Relaxed surfaces of InSbMg2N4 (I-42m)

Miller indices refer to the conventional cell with roughly a = 4.8 Å, c = 9.6 Å. A slab's termination, or an adsorbate's site, needn't be the most stable one. Unless it was free, the lattice is the bulk crystal's, which may come from another functional.

A (114) slab (6 In, 12 Mg, 24 N and 6 Sb atoms), relaxed in r2SCAN with the first 16 atoms held:
48
Lattice="6.8059 0 0 3.4029 8.3336 0 0 0 25.1984" pbc="T T F"
N 3.403 4.947 11.098
In 3.403 2.775 11.155
Sb 6.806 2.775 11.155
N 6.806 4.775 11.219
Mg 5.104 5.552 12.137
Mg 8.507 5.552 12.137
N 5.21 7.634 12.134
N 8.402 7.634 12.134
N 6.806 2.168 13.061
In 3.403 8.33 13.119
Sb 6.806 8.33 13.119
N 3.403 1.996 13.183
Mg 1.701 2.773 14.101
Mg 5.104 2.773 14.101
N 4.999 4.855 14.098
N 8.612 4.855 14.098
N 6.806 2.21 7.097
Sb 6.806 8.295 7.248
N 3.403 1.841 7.523
In 6.806 0.361 7.673
Mg 1.716 2.865 8.006
Mg 5.09 2.865 8.006
N 5.009 4.874 8.231
N 8.603 4.874 8.231
Sb 3.403 5.49 9.143
In 6.806 5.503 9.117
N 6.806 7.665 9.16
N 3.403 7.512 9.34
Mg 1.745 0.008 10.184
Mg 5.061 0.008 10.184
N 1.598 2.074 10.184
N 5.208 2.074 10.184
Sb 3.403 5.598 15.041
N 6.806 7.661 15.005
In 6.806 5.479 15.057
N 3.403 7.587 15.261
Mg 1.778 0.056 16.021
Mg 5.028 0.056 16.021
N 1.597 2.088 16.119
N 5.208 2.088 16.119
In 3.403 2.84 16.921
N 3.403 5.039 17.044
N 6.806 4.629 17.116
Sb 6.806 2.597 17.328
N 6.19 7.436 17.79
N 7.422 7.436 17.79
Mg 5.187 5.532 17.878
Mg 8.425 5.532 17.878

A (114) slab (6 In, 12 Mg, 24 N and 6 Sb atoms), relaxed in r2SCAN with the first 16 atoms held:
48
Lattice="6.8059 0 0 3.4029 8.3336 0 0 0 25.1984" pbc="T T F"
N 3.403 4.947 11.098
In 3.403 2.775 11.155
Sb 6.806 2.775 11.155
N 6.806 4.775 11.219
Mg 5.104 5.552 12.137
Mg 8.507 5.552 12.137
N 5.21 7.634 12.134
N 8.402 7.634 12.134
N 6.806 2.168 13.061
In 3.403 8.33 13.119
Sb 6.806 8.33 13.119
N 3.403 1.996 13.183
Mg 1.701 2.773 14.101
Mg 5.104 2.773 14.101
N 4.999 4.855 14.098
N 8.612 4.855 14.098
N 6.806 2.214 7.107
Sb 6.806 8.292 7.245
N 3.403 1.84 7.511
In 6.806 0.361 7.678
Mg 1.72 2.867 8.011
Mg 5.086 2.867 8.011
N 5.008 4.877 8.231
N 8.603 4.877 8.231
Sb 3.403 5.492 9.146
In 6.806 5.504 9.121
N 6.806 7.668 9.157
N 3.403 7.514 9.341
Mg 1.746 0.01 10.188
Mg 5.059 0.01 10.188
N 1.597 2.076 10.177
N 5.209 2.076 10.177
Sb 3.403 5.595 15.041
N 6.806 7.658 15.007
In 6.806 5.473 15.062
N 3.403 7.589 15.243
Mg 1.77 0.062 16.001
Mg 5.036 0.062 16.001
N 1.606 2.089 16.116
N 5.2 2.089 16.116
In 3.403 2.821 17.016
N 3.403 5.055 17.028
N 6.806 4.625 17.116
Sb 6.806 2.584 17.32
N 6.198 7.419 17.806
N 7.414 7.419 17.806
Mg 5.176 5.491 17.883
Mg 8.436 5.491 17.883

A (102) slab (6 In, 12 Mg, 24 N and 6 Sb atoms), relaxed in r2SCAN:
48
Lattice="4.8125 0 0 0 13.6071 0 0 0 22.9548" pbc="T T F"
N 1.16 3.515 7.155
N 1.349 6.859 7.18
Mg 2.312 5.073 7.298
N 1.331 10.191 7.274
N 1.164 13.551 7.292
In 2.183 1.801 7.373
Mg 2.309 11.933 7.37
Sb 2.258 8.54 7.464
Mg 0.012 3.397 8.823
Sb 0.011 0.011 8.898
In 0.025 6.753 8.926
N 3.634 8.551 8.898
Mg 0.018 10.246 8.91
N 3.702 11.955 8.86
N 3.69 1.645 8.956
N 3.559 5.054 8.958
N 1.123 0.05 10.586
Mg 2.414 1.691 10.623
N 1.278 3.449 10.565
Sb 2.432 5.073 10.623
In 2.421 11.932 10.642
N 1.33 6.751 10.668
Mg 2.44 8.508 10.678
N 1.158 10.148 10.676
In 0.015 3.363 12.313
N 3.565 5.147 12.279
Mg 0.034 6.787 12.277
N 3.737 8.544 12.286
Sb 0.026 10.222 12.331
Mg 0.008 13.604 12.332
N 3.529 1.638 12.369
N 3.684 11.846 12.39
N 1.284 0.043 13.999
Mg 2.424 5.049 14.045
In 2.432 8.541 14.028
N 1.153 10.241 13.997
Sb 2.417 1.677 14.057
N 1.295 3.34 14.095
N 1.227 6.744 14.056
Mg 2.418 11.898 14.131
Sb 4.665 6.755 15.49
Mg 4.715 3.362 15.585
In 4.589 13.494 15.582
N 3.57 1.744 15.663
N 3.737 5.104 15.681
Mg 4.718 10.221 15.657
N 3.755 8.436 15.775
N 3.566 11.78 15.8

A (112) slab (4 In, 8 Mg, 16 N and 4 Sb atoms), relaxed in r2SCAN with the first 16 atoms held:
32
Lattice="5.8914 0 0 0 6.8059 0 0 0 23.4517" pbc="T T F"
N 0.062 3.403 9.948
N 2.941 1.596 10.029
N 2.941 5.21 10.029
N 5.832 0 10.119
Sb 3.926 0 10.726
Mg 0.98 1.701 10.726
In 3.926 3.403 10.726
Mg 0.98 5.104 10.726
N 3.988 0 12.726
N 0.976 1.807 12.807
N 0.976 4.999 12.807
N 3.867 3.403 12.897
In 1.96 0 13.504
Mg 4.906 1.701 13.504
Sb 1.96 3.403 13.504
Mg 4.906 5.104 13.504
N 4.962 1.798 7.37
N 4.962 5.008 7.37
N 1.955 3.403 7.496
N 2.098 0 7.677
Mg 3.015 1.758 7.839
Mg 3.015 5.047 7.839
In 0.028 0 7.87
Sb 0.064 3.403 7.905
N 2.013 3.403 15.569
N 1.854 0 15.736
N 4.912 1.567 15.656
N 4.912 5.239 15.656
Mg 2.935 1.66 16.029
Mg 2.935 5.145 16.029
In 5.838 3.403 16.201
Sb 5.884 0 16.607

A (213) slab (12 In, 24 Mg, 48 N and 12 Sb atoms), relaxed in r2SCAN with the first 36 atoms held:
96
Lattice="10.7611 0 0 -2.1522 11.5845 0 0 0 25.0616" pbc="T T F"
N -0.438 4.918 10.744
N -1.514 10.711 10.744
In 8.609 3.599 10.942
In 7.533 9.391 10.942
N 1.581 2.353 11.25
N 0.505 8.145 11.25
Mg 0 1.002 11.388
Mg -1.076 6.795 11.388
N 2.591 5.481 11.582
N 1.514 11.273 11.582
Sb 1.076 4.198 11.835
Sb 0 9.991 11.835
N 4.876 2.842 11.978
N 3.8 8.634 11.978
Mg 3.228 1.602 12.282
Mg 2.152 7.394 12.282
N 7.094 0.326 12.531
N 6.018 6.118 12.531
In 4.304 4.798 12.729
In 3.228 10.59 12.729
N 8.038 3.553 13.037
N 6.961 9.345 13.037
Mg 6.457 2.202 13.175
Mg 5.381 7.994 13.175
N 10.123 0.888 13.369
N 9.047 6.681 13.369
Sb 7.533 5.398 13.622
Sb 6.457 11.19 13.622
N 0.571 4.041 13.765
N -0.505 9.833 13.765
Mg 9.685 2.802 14.069
Mg 8.609 8.594 14.069
N 2.79 1.525 14.318
N 1.714 7.317 14.318
In 1.076 0.205 14.516
In 0 5.998 14.516
N 8.207 2.55 7.091
In 6.701 1.417 7.727
In 3.313 7.425 7.655
N 7.901 11.513 7.677
N 9.045 5.82 7.807
Mg 7.756 4.371 7.908
Mg 6.743 10.009 7.991
N 0.416 3.105 8.054
N -0.773 8.878 8.087
Sb 9.772 1.767 8.211
Sb 8.465 7.627 8.216
N 1.727 6.318 8.435
Mg 0.064 5.065 8.472
Mg -1.13 10.804 8.54
N 2.624 0.389 8.698
N 2.823 9.343 8.834
N 3.857 3.676 8.926
In 2.147 2.377 9.059
In 0.871 8.181 9.127
N 4.719 6.958 9.348
N 5.834 1.08 9.532
Mg 2.13 11.271 9.512
Mg 3.2 5.46 9.627
N 6.861 4.231 9.766
N 5.794 10.065 9.778
Sb 5.294 3.016 10.047
Sb 4.31 8.775 10.076
N 9.145 1.656 10.183
N 8.032 7.442 10.257
Mg 6.42 6.187 10.384
Mg 7.584 0.389 10.523
N 3.719 4.771 14.81
N 2.64 10.542 14.776
Mg 2.136 3.362 15.004
Mg 1.044 9.159 15.017
N 5.802 2.091 15.16
N 4.652 7.876 15.257
Sb 4.262 0.784 15.485
N 6.992 5.226 15.61
Sb 3.09 6.546 15.583
N 5.932 11.014 15.613
Mg 5.338 3.986 15.687
Mg 4.249 9.823 15.695
In 6.49 7.267 16.043
In 7.564 1.458 16.088
N 9.206 2.706 16.208
N 8.107 8.523 16.182
Mg 8.736 4.633 16.525
Mg 7.703 10.46 16.532
N -0.605 6.033 16.639
N 0.558 0.232 16.654
N 1.403 3.351 16.901
N 0.275 9.106 16.896
Mg 1.069 5.207 17.32
N 4.042 0.514 17.38
Mg 0.187 11.023 17.427
Sb 0.046 2.052 17.498
Sb -1.099 7.867 17.498
N 4.813 3.738 17.968
N 4.568 3.663 19.03

A (110) slab (3 In, 6 Mg, 12 N and 3 Sb atoms), relaxed in r2SCAN with the first 8 atoms held:
24
Lattice="5.8914 0 0 -1.9601 5.5557 0 0 0 22.9525" pbc="T T F"
N 2.95 2.081 10.573
Mg 2.946 0 10.678
Mg -0.98 2.778 10.678
N -0.976 4.859 10.783
Sb 0 0 12.38
N -0.062 2 12.38
In 1.966 2.778 12.38
N 2.025 4.949 12.38
N -0.835 4.759 7.318
Mg 2.862 0.089 7.427
N 2.981 2.059 7.399
Mg 4.799 2.827 7.427
Sb 1.985 2.764 8.919
In -1.935 5.538 8.917
N 0.075 2.149 8.975
N 1.93 4.77 8.975
N -0.988 4.868 13.998
Mg -0.982 2.812 14.09
Mg 0.953 5.546 14.09
N 2.979 2.061 14.2
In 5.699 0.136 15.616
N 0.09 2.176 15.782
Sb 1.985 2.764 15.829
N 1.909 4.747 15.782

A (111) slab (7 In, 14 Mg, 28 N and 7 Sb atoms), relaxed in r2SCAN with the first 21 atoms held:
56
Lattice="6.8059 0 0 -3.4029 10.2025 0 0 0 25.2651" pbc="T T F"
N 0 0.534 10.576
Mg 1.701 1.699 10.877
Mg 5.104 1.699 10.877
N -1.807 7.931 11.277
N 1.807 7.931 11.277
In 0 9.068 11.679
Sb 3.403 9.068 11.679
N 0 5.138 11.982
N 3.403 5.068 12.18
Mg -1.701 6.233 12.481
Mg 1.701 6.233 12.481
N 1.807 2.262 12.881
N 4.999 2.262 12.881
In 0 3.399 13.283
Sb 3.403 3.399 13.283
N 3.403 9.672 13.586
N 0 9.602 13.784
Mg 1.701 0.564 14.085
Mg 5.104 0.564 14.085
N -1.596 6.796 14.485
N 1.596 6.796 14.485
N 3.403 1.798 7.451
N 0 1.951 7.473
Mg 1.738 2.762 7.777
Mg 5.068 2.762 7.777
N -1.595 9.179 8.202
N 1.595 9.179 8.202
In 0 0.044 8.368
Sb 3.403 0.105 8.438
N 0 6.211 8.98
N 3.403 6.442 9.175
Mg -1.629 7.393 9.157
Mg 1.629 7.393 9.157
N 1.603 3.436 9.7
N 5.203 3.436 9.7
Sb 0 4.599 10.043
In 3.403 4.576 10.075
N 3.403 0.619 10.425
Sb 0 7.92 14.857
In 3.403 7.906 14.899
N 3.403 4.007 15.193
N 0 3.908 15.412
Mg 1.713 5.069 15.696
Mg 5.093 5.069 15.696
N 1.584 1.157 16.167
N 5.222 1.157 16.167
In 3.403 2.187 16.254
Sb 0 2.401 16.783
N 0 8.5 16.82
N 3.403 8.466 17.024
Mg -1.728 9.539 17.036
Mg 1.728 9.539 17.036
N -1.87 5.694 17.658
N 1.87 5.694 17.658
In 0 6.487 17.837
Sb 3.403 6.807 18.326

A (110) slab (6 In, 12 Mg, 24 N and 6 Sb atoms), relaxed in r2SCAN:
48
Lattice="6.8059 0 0 0 9.6183 0 0 0 24.5488" pbc="T T F"
Sb 3.403 9.523 7.047
N 1.858 1.121 7.159
N 4.948 1.121 7.159
In 0 0.32 7.383
Mg 1.798 2.513 8.728
Mg 5.008 2.513 8.728
N 3.403 8.322 8.721
N 0 8.392 8.946
N 0 3.365 8.953
N 3.403 3.662 8.998
Mg 1.712 7.302 9.107
Mg 5.094 7.302 9.107
In 3.403 0.018 10.537
N 1.607 1.2 10.501
N 5.199 1.2 10.501
In 0 4.728 10.532
Sb 0 0.02 10.585
Sb 3.403 4.778 10.562
N 1.787 5.988 10.621
N 5.019 5.988 10.621
N 0 8.397 12.138
Mg 1.706 2.399 12.226
Mg 5.1 2.399 12.226
N 3.403 3.611 12.219
Mg 1.706 7.208 12.323
Mg 5.1 7.208 12.323
N 3.403 8.42 12.33
N 0 3.588 12.411
N 1.787 1.179 13.928
N 5.019 1.179 13.928
Sb 0 4.829 13.964
In 3.403 4.827 14.012
N 1.607 6.009 14.048
N 5.199 6.009 14.048
In 0 9.537 14.017
Sb 3.403 9.588 13.987
Mg 1.712 2.493 15.442
Mg 5.094 2.493 15.442
N 0 3.583 15.602
N 0 8.175 15.596
N 3.403 8.471 15.551
N 3.403 3.513 15.828
Mg 1.798 7.322 15.821
Mg 5.008 7.322 15.821
In 0 5.129 17.166
N 1.858 5.93 17.39
N 4.948 5.93 17.39
Sb 3.403 4.713 17.502
